Relaxed structures from a DFT study of C on N's site in Si2N2O (Cmc21)

They can include metastable forms, forms that only their symmetry keeps from distorting, and reference structures, such as a clean host or a free molecule. Many lattices were held, and may come from another functional. Learned potentials proposed many of the starting structures, and made any amorphous part.

A supercell with the defect (1 C, 63 N, 32 O and 64 Si atoms, charge +1), relaxed in r2SCAN:
160
Lattice="4.4423 8.2515 -9.7118 -4.4423 -8.2515 -9.7118 -13.327 -2.7505 0" pbc="T T T"
N -1.964 -0.676 -18.674
Si -10.471 -0.821 -16.976
Si -7.318 -0.833 -17.002
Si -1.59 -0.821 -17.007
Si -11.751 -3.576 -16.896
O -13.327 -3.93 -16.826
O -8.899 -1.164 -16.78
N -6.955 0.677 -16.251
N -11.385 -2.057 -16.199
N -6.395 -2.07 -16.24
N -2.491 -2.065 -16.242
N -1.927 0.689 -16.246
Si -7.301 -4.672 -14.565
Si -6.013 -1.922 -14.569
Si -2.87 -1.918 -14.568
Si -10.458 0.833 -14.559
Si -7.318 0.822 -14.578
Si -1.572 0.831 -14.565
Si -10.44 -4.678 -14.526
Si -11.752 -1.912 -14.523
O -8.872 -4.34 -14.305
O -4.441 -1.587 -14.33
O -8.886 1.158 -14.322
O -0.001 1.154 -14.303
N -10.821 -6.191 -13.801
N -11.382 -3.434 -13.797
N -6.372 -3.434 -13.814
N -2.5 -3.43 -13.819
N -10.821 -0.674 -13.796
N -6.947 -0.685 -13.817
N -1.94 -0.681 -13.816
N -6.382 2.061 -13.834
N -2.504 2.068 -13.815
Si -6.016 1.907 -12.171
Si -10.461 -6.336 -12.127
Si -7.321 -6.325 -12.146
Si -11.759 -3.582 -12.123
Si -6.008 -3.583 -12.14
Si -2.869 -3.576 -12.147
Si -10.451 -0.826 -12.124
Si -7.311 -0.837 -12.145
Si -1.574 -0.83 -12.141
Si -2.867 1.921 -12.142
Si -1.565 4.674 -12.146
Si 1.575 4.672 -12.14
O -8.889 -6.652 -11.883
O -13.331 -3.903 -11.884
O -4.437 -3.915 -11.887
O -8.88 -1.156 -11.879
O -4.445 1.609 -11.886
O 0.003 4.346 -11.891
N -15.255 -7.562 -11.393
N -11.387 -7.579 -11.383
N -10.835 -4.826 -11.379
N -6.944 -4.819 -11.387
N -11.383 -2.069 -11.381
N -6.376 -2.069 -11.388
N -2.503 -2.069 -11.387
N -10.824 0.685 -11.382
N -6.941 0.682 -11.392
N -1.95 0.678 -11.385
N -6.377 3.432 -11.419
N -2.487 3.429 -11.387
N 1.946 6.181 -11.388
Si -16.264 -10.078 -9.786
Si -5.946 3.517 -9.771
Si -14.876 -7.405 -9.726
Si -11.74 -7.431 -9.709
Si -6.076 -7.42 -9.723
Si -10.461 -4.673 -9.708
Si -7.326 -4.664 -9.716
Si -11.754 -1.923 -9.709
Si -6.011 -1.929 -9.714
Si -2.87 -1.925 -9.714
Si -10.463 0.829 -9.71
Si -7.327 0.81 -9.723
Si -1.567 0.818 -9.714
Si -2.821 3.573 -9.712
Si -1.569 6.328 -9.717
Si 1.565 6.325 -9.72
O -13.314 -7.11 -9.452
O -4.496 -7.083 -9.485
O -8.893 -4.326 -9.469
O -4.44 -1.604 -9.458
O -8.886 1.158 -9.462
O 0 1.156 -9.468
O -4.412 3.892 -9.463
O -0.001 6.662 -9.474
N -15.3 -8.927 -8.954
N -11.384 -8.943 -8.96
N -10.815 -6.19 -8.958
N -6.976 -6.179 -8.958
N -11.394 -3.436 -8.959
N -6.388 -3.434 -8.959
N -2.49 -3.44 -8.958
N -10.826 -0.682 -8.959
N -6.936 -0.682 -8.959
N -1.941 -0.688 -8.958
N -6.4 2.067 -8.961
N -2.488 2.064 -8.956
N -1.925 4.818 -8.955
N 1.94 4.822 -8.959
C -6.879 4.86 -8.955
Si -10.457 -6.335 -7.283
Si -7.321 -6.326 -7.278
Si -11.758 -3.579 -7.286
Si -6.016 -3.579 -7.286
Si -2.872 -3.575 -7.282
Si -10.455 -0.827 -7.288
Si -7.311 -0.832 -7.284
Si -1.573 -0.83 -7.283
Si -6.017 1.92 -7.271
Si -2.862 1.924 -7.283
Si -1.567 4.676 -7.277
Si 1.576 4.676 -7.286
O -4.443 1.607 -7.063
O -8.887 -6.666 -7.014
O -13.329 -3.904 -7.029
O -4.443 -3.911 -7.047
O -8.882 -1.152 -7.04
O 0.005 4.356 -7.025
N -15.275 -7.567 -6.523
N -10.826 -4.82 -6.537
N -6.946 -4.816 -6.53
N -11.385 -2.066 -6.538
N -6.379 -2.066 -6.532
N -2.503 -2.068 -6.531
N -10.818 0.689 -6.541
N -6.942 0.684 -6.529
N -1.948 0.68 -6.528
N -6.381 3.423 -6.489
N -2.498 3.434 -6.53
Si -10.456 -4.673 -4.867
Si -7.314 -4.67 -4.857
Si -11.754 -1.915 -4.869
Si -6.012 -1.921 -4.857
Si -2.869 -1.92 -4.856
Si -10.451 0.839 -4.871
Si -1.568 0.828 -4.856
Si -7.312 0.828 -4.85
O -8.887 -4.346 -4.606
O -4.441 -1.59 -4.607
O -8.881 1.171 -4.614
O 0.003 1.162 -4.613
N -11.387 -3.431 -4.115
N -6.382 -3.433 -4.105
N -2.503 -3.431 -4.101
N -10.815 -0.674 -4.127
N -6.946 -0.685 -4.104
N -1.93 -0.686 -4.105
N -2.501 2.066 -4.105
Si -10.447 -0.81 -2.461
Si -11.76 -3.561 -2.449
Si -7.313 -0.835 -2.429
Si -1.574 -0.83 -2.43
O -13.323 -3.898 -2.156
O -8.888 -1.166 -2.184
N -6.387 -2.074 -1.675
N -11.423 -2.023 -1.727
N -1.963 0.678 -1.683
